Relaxed structures from a DFT study of these cases:
- tetrakis(dimethylamido)hafnium adsorbed on a full inhibitor layer of acetylacetone (enol) (bound by Hacac + OH* → C5H7O2* + H2O; 2.8 per nm²) on Cu2O(100) with 5.6 bridging OH per nm² (a model of copper's native oxide)
- the reaction [C5H7O2]* + Hf(NMe2)4 → NMe2* + [C5H7O2]Hf(NMe2)3* (Hf(NMe2)4 = tetrakis(dimethylamido)hafnium) at a full inhibitor layer of acetylacetone (enol) (bound by Hacac + OH* → C5H7O2* + H2O; 2.8 per nm²) on Cu2O(100) with 5.6 bridging OH per nm² (a model of copper's native oxide)
- the reaction O-H* + Hf(NMe2)4 → O-Hf(NMe2)3* + HNMe2 (Hf(NMe2)4 = tetrakis(dimethylamido)hafnium) at a full inhibitor layer of acetylacetone (enol) (bound by Hacac + OH* → C5H7O2* + H2O; 2.8 per nm²) on Cu2O(100) with 5.6 bridging OH per nm² (a model of copper's native oxide)
- the reaction Hf(NMe2)4 → Hf(NMe2)3* + NMe2* (Hf(NMe2)4 = tetrakis(dimethylamido)hafnium) at a full inhibitor layer of acetylacetone (enol) (bound by Hacac + OH* → C5H7O2* + H2O; 2.8 per nm²) on Cu2O(100) with 5.6 bridging OH per nm² (a model of copper's native oxide)
- tetrakis(dimethylamido)hafnium adsorbed on a full inhibitor layer of acetylacetone (enol) (bound by Hacac + OH* → C5H7O2* + H2O; 2.8 per nm²), less one molecule per cell, on Cu2O(100) with 5.6 bridging OH per nm² (a model of copper's native oxide)
- the reaction O-H* + Hf(NMe2)4 → O-Hf(NMe2)3* + HNMe2 (Hf(NMe2)4 = tetrakis(dimethylamido)hafnium) at a full inhibitor layer of acetylacetone (enol) (bound by Hacac + OH* → C5H7O2* + H2O; 2.8 per nm²), less one molecule per cell, on Cu2O(100) with 5.6 bridging OH per nm² (a model of copper's native oxide)
- the reaction [C5H7O2]* + Hf(NMe2)4 → NMe2* + [C5H7O2]Hf(NMe2)3* (Hf(NMe2)4 = tetrakis(dimethylamido)hafnium) at a full inhibitor layer of acetylacetone (enol) (bound by Hacac + OH* → C5H7O2* + H2O; 2.8 per nm²), less one molecule per cell, on Cu2O(100) with 5.6 bridging OH per nm² (a model of copper's native oxide)
- the reaction Hf(NMe2)4 → Hf(NMe2)3* + NMe2* (Hf(NMe2)4 = tetrakis(dimethylamido)hafnium) at a full inhibitor layer of acetylacetone (enol) (bound by Hacac + OH* → C5H7O2* + H2O; 2.8 per nm²), less one molecule per cell, on Cu2O(100) with 5.6 bridging OH per nm² (a model of copper's native oxide)

They can include metastable forms and reference structures, such as a clean host or a free molecule. Learned potentials proposed many of the starting structures, and made any amorphous part.

A slab (C28Cu64H64HfN4O44), relaxed in r2SCAN+rVV10 with the first 56 atoms held:
205
Lattice="11.9648 0 0 0 11.9648 0 0 0 32.5" pbc="T T F"
H 2.984 0.804 6.008
H 8.967 0.816 6.012
H 5.975 3.802 6.002
H 11.955 3.81 6.005
H 2.991 6.791 6.003
H 8.97 6.787 6
H 5.982 9.79 6.003
H 11.963 9.783 6.015
O 5.976 2.989 6.521
O 11.957 2.994 6.521
O 2.989 5.976 6.522
O 8.971 5.975 6.521
O 5.98 8.975 6.521
O 11.962 8.967 6.53
O 2.984 11.954 6.526
O 8.966 11.963 6.525
Cu 1.565 0.014 7.71
Cu 4.402 0.014 7.711
Cu 7.549 0.019 7.711
Cu 10.384 0.017 7.71
Cu 1.411 3.013 7.706
Cu 4.558 3.011 7.706
Cu 7.394 3.013 7.707
Cu 10.54 3.014 7.707
Cu 1.57 6.001 7.707
Cu 4.406 5.999 7.708
Cu 7.552 5.999 7.706
Cu 10.388 6.001 7.708
Cu 1.416 8.988 7.714
Cu 4.563 8.997 7.707
Cu 7.397 8.995 7.708
Cu 10.542 8.988 7.713
O 5.975 0.001 8.656
O 2.984 2.989 8.651
O 8.967 2.991 8.653
O 5.98 5.982 8.652
O 11.962 5.983 8.652
O 2.992 8.972 8.655
O 8.968 8.971 8.656
O 11.957 11.963 8.655
Cu 2.983 1.487 9.713
Cu 5.978 1.505 9.71
Cu 8.969 1.488 9.714
Cu 11.959 1.503 9.708
Cu 2.985 4.491 9.708
Cu 5.98 4.481 9.716
Cu 8.97 4.493 9.71
Cu 11.96 4.482 9.714
Cu 2.989 7.469 9.715
Cu 5.978 7.486 9.708
Cu 8.969 7.469 9.718
Cu 11.961 7.485 9.71
Cu 2.986 10.476 9.71
Cu 5.977 10.463 9.717
Cu 8.969 10.476 9.71
Cu 11.958 10.46 9.715
O 6.156 3.001 10.777
O 11.784 2.992 10.762
O 3.143 5.98 10.816
O 8.928 5.983 10.809
O 6.071 8.968 10.789
O 11.902 8.962 10.807
O 2.812 11.958 10.756
O 8.94 11.952 10.774
Cu 4.37 0.103 11.716
Cu 4.548 3.043 11.67
Cu 1.36 3.06 11.741
Cu 7.435 0.049 11.816
Cu 1.593 5.915 11.833
Cu 1.511 8.83 11.788
Cu 4.566 8.907 11.845
Cu 1.267 11.914 11.77
Cu 7.632 2.899 11.893
Cu 10.42 5.933 11.903
Cu 7.544 8.844 11.903
Cu 10.426 8.849 11.935
Cu 10.331 11.847 11.948
Cu 10.399 2.855 11.952
Cu 4.609 5.894 12.002
Cu 7.564 5.9 12.08
O 2.97 3.161 12.605
O 5.873 0.303 12.717
O 0.037 5.751 12.845
O 3.037 8.791 12.849
O 11.83 11.875 12.97
O 9.009 2.757 13.126
O 8.973 8.701 13.058
O 6.071 5.798 13.165
Cu 2.719 1.58 13.488
Cu 0.066 1.684 13.581
Cu 9.147 4.623 13.559
Cu 2.813 10.481 13.555
Cu 5.929 1.899 13.659
Cu 0.175 10.225 13.714
Cu 8.612 10.443 13.679
Cu 5.853 10.696 13.698
Cu 2.998 4.549 13.773
Cu 0.209 7.325 13.753
Cu 6.021 7.541 13.767
Cu 8.602 1.192 14.015
Cu 11.869 4.352 14.045
Cu 3.093 7.363 14.038
Cu 8.902 6.964 14.083
O 2.62 0.081 14.532
Cu 7.075 5.215 14.745
O 6.002 3.365 14.755
O 5.938 9.156 14.766
O 0.29 8.779 14.859
H 3.507 0.131 14.975
O 11.819 2.829 15.144
O 3.058 5.808 15.123
O 8.356 11.681 15.147
H 1.132 8.782 15.35
O 5.02 11.845 15.351
H 10.568 10.325 15.508
H 6.252 2.892 15.566
H 9.702 4.106 15.579
H 11.253 0.434 15.735
H 8.337 2.961 15.7
H 1.046 0.443 15.82
H 10.436 7.665 15.816
O 9.669 7.082 15.907
H 4.296 3.705 16.041
H 5.708 7.061 16.137
O 2.863 8.457 16.073
C 5.962 9.145 16.079
H 9.251 9.346 16.124
C 8.857 3.785 16.202
C 0.136 0.803 16.319
C 0.082 2.292 16.316
C 9.836 10.253 16.32
C 8.92 11.419 16.318
C 3.326 5.555 16.384
H 7.355 7.597 16.443
H 2.595 3.574 16.506
N 7.998 4.948 16.478
C 5.032 11.415 16.531
C 6.304 7.825 16.647
C 3.525 4.117 16.704
O 6.886 1.544 16.824
H 0.178 7.316 16.786
C 5.651 10.205 16.903
H 9.29 3.361 17.114
H 6.313 3.764 17.141
O 11.362 5.097 17.07
C 3.157 7.923 17.168
H 3.182 0.15 17.269
H 0.078 0.395 17.327
C 3.405 6.533 17.345
H 10.361 10.117 17.264
C 8.618 0.088 17.494
C 4.239 0.224 17.548
H 4.527 1.274 17.495
C 0.305 2.971 17.493
C 6.959 4.583 17.457
H 0.401 8.912 17.537
C 7.523 0.984 17.72
H 3.807 3.964 17.746
H 6.34 5.453 17.679
C 0.195 7.846 17.735
H 6.129 7.753 17.713
C 0.087 4.334 17.799
Hf 9.539 6.236 17.913
H 5.702 9.999 17.959
H 2.998 9.802 18.191
H 0.658 2.357 18.313
H 3.664 6.208 18.345
H 1.056 7.452 18.289
H 7.425 4.257 18.398
C 3.255 8.771 18.415
H 8.633 9.209 18.37
H 9.131 11.675 18.371
N 10.951 7.658 18.492
H 4.357 11.815 18.563
H 9.516 2.83 18.738
H 4.266 8.721 18.823
H 1.779 4.996 18.88
H 6.988 9.056 18.999
C 0.713 4.838 19.068
N 8.136 7.282 19.057
C 8.027 8.72 19.129
C 7.089 1.129 19.164
H 2.588 8.388 19.188
H 6.507 2.039 19.299
H 6.461 0.271 19.422
H 0.257 5.773 19.38
N 9.657 4.813 19.494
H 11.207 9.503 19.498
C 9.653 3.381 19.667
H 6.157 6.949 19.743
C 11.074 8.426 19.707
H 7.937 1.118 19.848
H 0.631 4.096 19.863
C 7.207 6.715 20.009
H 10.59 3.012 20.123
H 7.306 5.633 20.068
H 8.331 9.109 20.115
H 11.96 8.117 20.29
H 10.204 8.318 20.349
H 8.847 3.076 20.356
C 9.866 5.37 20.822
H 9.816 6.455 20.82
H 7.362 7.127 21.02
H 10.846 5.078 21.236
H 9.109 5.002 21.535

A slab (C20Cu64H40O44), relaxed in r2SCAN+rVV10 with the first 56 atoms held:
168
Lattice="11.9648 0 0 0 11.9648 0 0 0 27.5" pbc="T T F"
H 2.984 0.804 6.008
H 8.967 0.816 6.012
H 5.975 3.802 6.002
H 11.955 3.81 6.005
H 2.991 6.791 6.003
H 8.97 6.787 6
H 5.982 9.79 6.003
H 11.963 9.783 6.015
O 5.976 2.989 6.521
O 11.957 2.994 6.521
O 2.989 5.976 6.522
O 8.971 5.975 6.521
O 5.98 8.975 6.521
O 11.962 8.967 6.53
O 2.984 11.954 6.526
O 8.966 11.963 6.525
Cu 1.565 0.014 7.71
Cu 4.402 0.014 7.711
Cu 7.549 0.019 7.711
Cu 10.384 0.017 7.71
Cu 1.411 3.013 7.706
Cu 4.558 3.011 7.706
Cu 7.394 3.013 7.707
Cu 10.54 3.014 7.707
Cu 1.57 6.001 7.706
Cu 4.406 5.999 7.708
Cu 7.552 5.999 7.706
Cu 10.388 6.001 7.708
Cu 1.416 8.988 7.714
Cu 4.563 8.997 7.706
Cu 7.397 8.995 7.708
Cu 10.542 8.988 7.713
O 5.975 0.001 8.656
O 2.984 2.989 8.651
O 8.967 2.991 8.653
O 5.98 5.982 8.652
O 11.962 5.983 8.652
O 2.992 8.972 8.655
O 8.968 8.971 8.656
O 11.957 11.963 8.655
Cu 2.983 1.487 9.713
Cu 5.978 1.505 9.71
Cu 8.969 1.488 9.714
Cu 11.959 1.503 9.708
Cu 2.985 4.491 9.708
Cu 5.98 4.481 9.716
Cu 8.97 4.493 9.71
Cu 11.96 4.482 9.714
Cu 2.989 7.469 9.715
Cu 5.978 7.486 9.708
Cu 8.969 7.469 9.718
Cu 11.961 7.485 9.71
Cu 2.986 10.476 9.71
Cu 5.977 10.463 9.717
Cu 8.969 10.476 9.71
Cu 11.958 10.46 9.715
O 6.031 2.991 10.792
O 11.912 2.989 10.789
O 2.924 5.977 10.788
O 9.039 5.978 10.791
O 0.05 8.97 10.789
O 5.929 8.97 10.788
O 3.054 11.963 10.789
O 8.906 11.963 10.79
Cu 4.515 2.958 11.831
Cu 7.517 5.943 11.818
Cu 10.499 8.939 11.824
Cu 1.534 11.926 11.819
Cu 1.432 2.979 11.86
Cu 7.517 2.985 11.884
Cu 10.481 2.995 11.941
Cu 4.412 5.971 11.852
Cu 10.519 5.965 11.892
Cu 1.536 8.964 11.879
Cu 4.498 8.977 11.937
Cu 7.414 8.965 11.856
Cu 4.533 11.953 11.891
Cu 10.397 11.955 11.85
Cu 7.482 0.007 11.951
Cu 1.503 5.983 11.952
O 2.978 2.958 12.841
O 5.97 5.945 12.812
O 8.962 8.944 12.832
O 11.953 11.926 12.813
O 8.985 2.984 12.993
O 0.013 5.955 13.014
O 3.002 8.962 12.986
O 5.992 11.952 13.012
Cu 3.033 1.416 13.832
Cu 0.082 1.519 13.773
Cu 6.005 4.415 13.819
Cu 3.055 4.521 13.797
Cu 9.023 7.403 13.822
Cu 6.08 7.505 13.767
Cu 0.023 10.391 13.813
Cu 9.046 10.51 13.78
Cu 5.979 1.608 13.892
Cu 8.993 4.597 13.887
Cu 0 7.579 13.887
Cu 3.002 10.573 13.884
Cu 8.978 1.437 14.032
Cu 2.985 7.41 14.019
Cu 6.003 10.399 14.044
Cu 0.013 4.407 14.053
O 0.046 9.027 15.047
O 3.062 0.045 15.059
O 0.129 2.828 15.108
O 6.031 3.055 15.056
O 3.092 5.857 15.109
O 9.055 6.039 15.054
O 6.128 8.819 15.098
O 9.088 11.835 15.102
H 3.96 0.016 15.447
H 6.929 3.033 15.443
H 0.943 9.008 15.437
H 9.948 6.009 15.452
O 8.588 2.536 15.915
O 2.622 8.541 15.885
O 5.617 11.471 15.936
O 11.592 5.481 15.953
H 11.723 0.529 16.31
H 5.764 6.523 16.288
H 8.718 9.561 16.344
H 1.461 0.924 16.41
C 0.165 2.611 16.393
H 2.698 3.622 16.425
H 4.419 3.958 16.41
C 3.176 5.686 16.399
H 7.463 6.92 16.415
C 6.167 8.606 16.383
H 10.425 9.945 16.412
C 9.138 11.64 16.39
C 0.471 1.207 16.79
C 3.463 4.289 16.834
C 6.468 7.201 16.782
C 9.444 10.241 16.803
C 2.731 8.065 17.041
C 8.642 2.032 17.064
C 11.651 4.963 17.096
C 5.686 10.959 17.081
C 8.945 0.673 17.33
C 11.928 3.596 17.345
C 3.034 6.709 17.323
C 5.977 9.595 17.333
H 0.427 1.066 17.869
H 3.476 4.194 17.919
H 6.408 7.057 17.859
H 9.415 10.116 17.885
H 10.599 6.554 18.045
H 2.905 9.973 17.963
H 5.997 0.815 18.125
H 7.29 3.283 18.122
H 4.356 0.198 18.223
C 8.326 2.944 18.223
H 8.958 3.832 18.155
C 2.468 9.002 18.192
C 11.421 5.874 18.274
H 1.386 9.144 18.279
C 5.409 11.869 18.25
H 9.005 0.37 18.367
H 0.019 3.282 18.378
H 3.135 6.428 18.363
H 0.356 6.483 18.413
H 6.031 9.281 18.367
H 2.847 8.628 19.143
H 8.457 2.468 19.194
H 11.219 5.333 19.199
H 5.628 11.411 19.215

A slab (C28Cu64H64HfN4O44), relaxed in r2SCAN+rVV10 with the first 56 atoms held:
205
Lattice="11.9648 0 0 0 11.9648 0 0 0 32.5" pbc="T T F"
H 2.984 0.804 6.008
H 8.967 0.816 6.012
H 5.975 3.802 6.002
H 11.955 3.81 6.005
H 2.991 6.791 6.003
H 8.97 6.787 6
H 5.982 9.79 6.003
H 11.963 9.783 6.015
O 5.976 2.989 6.521
O 11.957 2.994 6.521
O 2.989 5.976 6.522
O 8.971 5.975 6.521
O 5.98 8.975 6.521
O 11.962 8.967 6.53
O 2.984 11.954 6.526
O 8.966 11.963 6.525
Cu 1.565 0.014 7.71
Cu 4.402 0.014 7.711
Cu 7.549 0.019 7.711
Cu 10.384 0.017 7.71
Cu 1.411 3.013 7.706
Cu 4.558 3.011 7.706
Cu 7.394 3.013 7.707
Cu 10.54 3.014 7.707
Cu 1.57 6.001 7.707
Cu 4.406 5.999 7.708
Cu 7.552 5.999 7.706
Cu 10.388 6.001 7.708
Cu 1.416 8.988 7.714
Cu 4.563 8.997 7.707
Cu 7.397 8.995 7.708
Cu 10.542 8.988 7.713
O 5.975 0.001 8.656
O 2.984 2.989 8.651
O 8.967 2.991 8.653
O 5.98 5.982 8.652
O 11.962 5.983 8.652
O 2.992 8.972 8.655
O 8.968 8.971 8.656
O 11.957 11.963 8.655
Cu 2.983 1.487 9.713
Cu 5.978 1.505 9.71
Cu 8.969 1.488 9.714
Cu 11.959 1.503 9.708
Cu 2.985 4.491 9.708
Cu 5.98 4.481 9.716
Cu 8.97 4.493 9.71
Cu 11.96 4.482 9.714
Cu 2.989 7.469 9.715
Cu 5.978 7.486 9.708
Cu 8.969 7.469 9.718
Cu 11.961 7.485 9.71
Cu 2.986 10.476 9.71
Cu 5.977 10.463 9.717
Cu 8.969 10.476 9.71
Cu 11.958 10.46 9.715
O 8.968 0.003 10.787
O 6.048 3.002 10.788
O 11.919 2.988 10.791
O 3.076 5.969 10.808
O 8.847 5.974 10.81
O 0.032 8.969 10.78
O 5.914 8.968 10.782
O 3.061 11.961 10.782
Cu 7.518 8.936 11.664
Cu 1.459 2.939 11.841
Cu 4.531 2.948 11.825
Cu 1.549 5.928 11.833
Cu 10.401 5.943 11.813
Cu 4.364 8.896 11.759
Cu 10.478 8.911 11.803
Cu 1.564 11.886 11.833
Cu 4.585 11.943 11.827
Cu 10.469 11.937 11.831
Cu 7.534 2.995 11.883
Cu 10.48 3.006 11.94
Cu 1.507 8.86 11.866
Cu 7.49 11.962 11.885
Cu 4.475 6.048 12.021
Cu 7.411 6.09 12.005
O 2.999 2.87 12.838
O 11.96 5.905 12.808
O 8.945 8.941 12.807
O 0.033 11.863 12.844
O 6.019 11.897 12.922
O 8.991 3.01 13.013
O 2.981 8.767 12.958
O 5.932 6.208 13.15
Cu 2.969 4.536 13.641
Cu 0.067 1.508 13.72
H 5.875 9.221 13.685
Cu 9.251 10.544 13.677
Cu 3.141 1.287 13.774
Cu 6.04 1.524 13.766
Cu 6.051 4.477 13.823
Cu 9.03 7.405 13.802
Cu 11.918 7.48 13.77
Cu 0.076 10.297 13.809
Cu 2.842 10.406 13.816
Cu 0.014 4.398 13.906
Cu 8.941 4.638 13.875
Cu 9.123 1.47 14.047
Cu 3.017 7.285 14.073
H 7.016 10.376 14.358
C 6.307 9.577 14.629
O 6.129 2.972 14.919
Cu 5.772 6.849 14.895
O 0.135 2.857 15.019
O 11.941 8.878 14.987
O 3.182 11.849 14.965
O 2.818 5.719 15.132
O 8.996 6.067 15.068
H 6.922 8.748 15.061
H 4.106 11.515 15.128
O 9.27 11.837 15.058
H 7.01 2.924 15.336
H 9.901 6.027 15.442
H 0.781 8.776 15.526
N 5.293 10.069 15.514
O 11.54 5.485 15.818
H 2.613 3.243 15.929
Cu 3.839 8.98 15.864
O 8.701 2.509 16.07
H 4.288 3.684 16.101
H 8.693 9.523 16.202
H 10.427 9.768 16.244
H 11.736 0.583 16.254
H 1.483 0.956 16.279
C 0.203 2.658 16.304
H 6.592 11.512 16.322
C 9.273 11.561 16.332
C 2.915 5.302 16.354
O 2.243 8.2 16.435
C 3.291 3.869 16.518
H 6.054 4.581 16.535
C 5.924 10.697 16.648
C 0.513 1.253 16.699
H 7.607 5.338 16.714
C 9.48 10.125 16.669
O 5.747 7.24 16.752
C 11.622 4.996 16.97
C 8.943 1.941 17.16
C 0.022 3.655 17.245
C 9.144 0.547 17.328
C 6.677 5.116 17.256
H 6.544 10.004 17.26
H 5.166 11.145 17.293
H 3.317 0.447 17.475
C 2.67 6.103 17.469
C 2.349 7.461 17.487
H 5.391 1.668 17.617
H 3.26 3.55 17.559
C 6.029 6.396 17.644
H 9.462 9.954 17.744
H 0.512 1.117 17.779
H 11.536 6.915 17.89
H 9.192 3.823 18.145
H 6.878 4.468 18.106
C 11.235 5.893 18.12
H 10.143 5.893 18.209
H 9.252 0.187 18.344
H 0.108 3.361 18.283
C 9.02 2.785 18.416
H 2.747 5.608 18.428
C 3.297 0.371 18.572
C 5.363 1.581 18.714
H 1.072 8.639 18.714
C 2.037 8.131 18.798
H 2.784 11.397 18.816
H 2.675 1.194 18.957
H 8.078 2.722 18.969
C 5.735 6.58 19.037
H 2.79 8.896 19
N 4.629 0.406 19.138
H 6.399 1.526 19.059
H 9.813 2.438 19.08
H 4.919 2.507 19.111
H 11.658 5.572 19.073
O 5.22 8.892 19.271
H 5.852 5.68 19.629
H 2.01 7.43 19.631
C 5.325 7.674 19.75
H 8.126 9.099 19.824
H 9.385 10.336 19.933
Hf 5.497 10.765 20.005
C 8.468 9.959 20.407
N 7.445 10.981 20.466
H 8.723 0.693 20.661
C 7.885 0.201 21.174
C 5.015 7.517 21.211
H 2.816 11.519 21.19
H 7.072 0.93 21.257
H 4.07 8.014 21.442
H 8.747 9.607 21.412
H 4.966 6.471 21.505
H 5.78 8.013 21.816
N 4.666 10.77 21.859
C 3.307 11.202 22.112
H 8.213 11.926 22.197
H 2.701 10.397 22.557
H 3.279 0.089 22.809
H 6.367 10.109 22.897
C 5.323 10.373 23.083
H 4.833 9.505 23.551
H 5.31 11.186 23.825

A slab (C28Cu64H64HfN4O44), relaxed in r2SCAN+rVV10 with the first 56 atoms held:
205
Lattice="11.9648 0 0 0 11.9648 0 0 0 32.5" pbc="T T F"
H 2.984 0.804 6.008
H 8.967 0.816 6.012
H 5.975 3.802 6.002
H 11.955 3.81 6.005
H 2.991 6.791 6.003
H 8.97 6.787 6
H 5.982 9.79 6.003
H 11.963 9.783 6.015
O 5.976 2.989 6.521
O 11.957 2.994 6.521
O 2.989 5.976 6.522
O 8.971 5.975 6.521
O 5.98 8.975 6.521
O 11.962 8.967 6.53
O 2.984 11.954 6.526
O 8.966 11.963 6.525
Cu 1.565 0.014 7.71
Cu 4.402 0.014 7.711
Cu 7.549 0.019 7.711
Cu 10.384 0.017 7.71
Cu 1.411 3.013 7.706
Cu 4.558 3.011 7.706
Cu 7.394 3.013 7.707
Cu 10.54 3.014 7.707
Cu 1.57 6.001 7.707
Cu 4.406 5.999 7.708
Cu 7.552 5.999 7.706
Cu 10.388 6.001 7.708
Cu 1.416 8.988 7.714
Cu 4.563 8.997 7.707
Cu 7.397 8.995 7.708
Cu 10.542 8.988 7.713
O 5.975 0.001 8.656
O 2.984 2.989 8.651
O 8.967 2.991 8.653
O 5.98 5.982 8.652
O 11.962 5.983 8.652
O 2.992 8.972 8.655
O 8.968 8.971 8.656
O 11.957 11.963 8.655
Cu 2.983 1.487 9.713
Cu 5.978 1.505 9.71
Cu 8.969 1.488 9.714
Cu 11.959 1.503 9.708
Cu 2.985 4.491 9.708
Cu 5.98 4.481 9.716
Cu 8.97 4.493 9.71
Cu 11.96 4.482 9.714
Cu 2.989 7.469 9.715
Cu 5.978 7.486 9.708
Cu 8.969 7.469 9.718
Cu 11.961 7.485 9.71
Cu 2.986 10.476 9.71
Cu 5.977 10.463 9.717
Cu 8.969 10.476 9.71
Cu 11.958 10.46 9.715
O 8.854 0.001 10.795
O 6.026 2.996 10.774
O 11.899 2.99 10.79
O 2.987 5.975 10.794
O 8.997 5.975 10.798
O 0.083 8.966 10.793
O 5.944 8.968 10.786
O 3.028 11.963 10.798
Cu 7.499 8.975 11.746
Cu 4.488 2.929 11.773
Cu 7.52 2.978 11.845
Cu 10.529 8.927 11.826
Cu 4.447 8.967 11.833
Cu 1.468 11.922 11.77
Cu 10.356 11.957 11.841
Cu 1.423 2.977 11.856
Cu 10.47 2.981 11.949
Cu 1.542 5.929 11.93
Cu 10.504 5.947 11.868
Cu 4.465 6.128 11.878
Cu 7.491 6.093 11.858
Cu 1.573 8.935 11.885
Cu 4.511 11.871 11.913
Cu 7.401 11.874 11.944
O 2.981 2.945 12.818
O 8.98 8.971 12.816
O 11.911 11.903 12.811
O 5.979 6.248 12.911
O 8.958 2.954 12.982
O 0.024 5.866 12.958
O 3.049 8.913 13.011
O 5.945 11.732 13.019
Cu 5.982 4.522 13.618
Cu 3.267 4.605 13.591
Cu 2.756 1.368 13.722
Cu 5.948 1.458 13.676
Cu 11.956 1.503 13.792
Cu 8.902 4.586 13.83
Cu 8.923 7.444 13.812
Cu 0.033 10.323 13.76
Cu 9.192 10.485 13.818
Cu 0.122 7.468 13.858
Cu 2.8 10.508 13.872
Cu 9.014 1.401 14.009
Cu 11.784 4.329 14.013
Cu 2.98 7.334 13.973
Cu 6.113 7.121 14.519
O 5.936 3.011 14.699
O 2.367 0.001 14.912
O 8.903 6.039 14.987
O 0.2 8.934 14.994
O 3.216 5.815 15.076
O 9.238 11.826 15.111
O 11.931 2.802 15.162
H 6.76 2.975 15.222
H 1.106 8.979 15.339
H 6.101 11.24 15.277
H 9.799 6.019 15.389
H 2.953 0.039 15.678
H 2.37 3.404 15.85
O 11.36 5.48 15.843
H 4.662 0.977 15.86
O 8.397 2.476 15.902
H 4.05 3.664 16.248
H 5.562 5.258 16.154
O 2.867 8.352 16.242
H 0.175 0.539 16.314
C 2.867 5.426 16.261
O 6.297 7.684 16.285
H 10.677 9.951 16.293
C 6.256 11.005 16.336
H 7.281 4.978 16.363
H 6.568 9.969 16.435
C 9.465 11.714 16.39
C 0.019 2.673 16.455
C 3.032 3.966 16.519
Cu 3.811 9.922 16.558
H 8.987 9.674 16.689
H 7.048 11.66 16.717
C 4.676 0.702 16.925
C 6.386 5.366 16.86
C 9.833 10.35 16.867
C 0.486 1.353 16.971
H 1.581 1.352 16.97
C 8.774 2.073 17.029
C 11.314 5.013 17.009
N 5.017 11.247 17.117
C 2.36 6.28 17.236
C 6.585 6.816 17.169
C 2.299 7.673 17.181
C 9.335 0.797 17.283
C 11.688 3.692 17.347
H 3.717 0.942 17.387
H 5.443 1.347 17.382
H 2.815 3.699 17.551
H 0.82 9.072 17.748
H 6.19 4.776 17.756
H 8.669 4.011 17.925
H 9.726 6.093 17.914
H 10.065 10.344 17.932
H 0.143 1.177 17.988
H 11.269 6.906 17.978
H 1.968 5.808 18.128
C 10.796 5.93 18.084
C 8.545 2.971 18.22
C 1.573 8.442 18.235
H 9.606 0.581 18.306
H 11.711 3.429 18.396
C 7.113 7.128 18.442
H 7.513 2.839 18.563
H 2.274 9.108 18.749
O 6.483 9.384 18.665
H 7.475 6.281 19.013
H 4.391 7.621 18.964
H 1.094 7.8 18.972
H 9.21 2.736 19.051
H 10.939 5.541 19.092
C 7.08 8.343 19.109
H 2.64 1.909 19.17
Hf 4.949 10.751 19.316
H 7.907 11.403 19.309
H 1.193 11.878 19.538
H 4.364 1.797 19.583
C 3.369 1.435 19.85
N 3.3 11.952 19.8
C 4.169 7.761 20.024
H 8.003 0.984 20.167
H 3.188 7.303 20.226
C 1.981 11.536 20.228
C 7.65 11.91 20.24
H 1.918 10.451 20.297
N 4.186 9.157 20.385
H 8.546 9.159 20.415
C 7.713 8.453 20.466
N 6.224 11.856 20.48
H 4.911 7.179 20.595
H 8.083 7.498 20.835
H 3.138 1.813 20.859
H 8.219 11.438 21.057
H 6.986 8.874 21.166
H 1.732 11.951 21.219
C 5.902 0.557 21.724
H 6.206 1.615 21.706
C 3.82 9.32 21.778
H 4.831 0.518 21.918
H 2.809 8.93 21.983
H 3.833 10.372 22.066
H 4.51 8.777 22.444
H 6.422 0.091 22.575
